Relaxed crystal structures

Pb3(PO4)2 (C2/c), relaxed in HSE06:
{"group": "C2/c", "cell": {"a": 13.776, "b": 5.99, "c": 9.842, "beta": 93.2}, "sites": [["Pb", "4e", 0, 0.1537, 0.25], ["Pb", "8f", 0.1751, 0.3543, 0.6342], ["P", "8f", 0.0931, 0.2612, 0.9192], ["O", "8f", 0.0165, 0.2113, 0.5964], ["O", "8f", 0.1204, 0.4777, 0.8428], ["O", "8f", 0.1227, 0.2924, 0.0717], ["O", "8f", 0.1462, 0.0649, 0.8549]]}

Pb3(PO4)2 (C2/c), relaxed in HSE06:
{"group": "C2/c", "cell": {"a": 11.3, "b": 8.791, "c": 9.049, "beta": 114.33}, "sites": [["Pb", "4e", 0, 0.0891, 0.25], ["Pb", "8f", 0.1508, 0.4566, 0.9421], ["P", "8f", 0.2147, 0.2029, 0.6949], ["O", "8f", 0.1357, 0.2961, 0.2431], ["O", "8f", 0.155, 0.3595, 0.6362], ["O", "8f", 0.1626, 0.082, 0.5582], ["O", "8f", 0.1794, 0.1558, 0.8367]]}
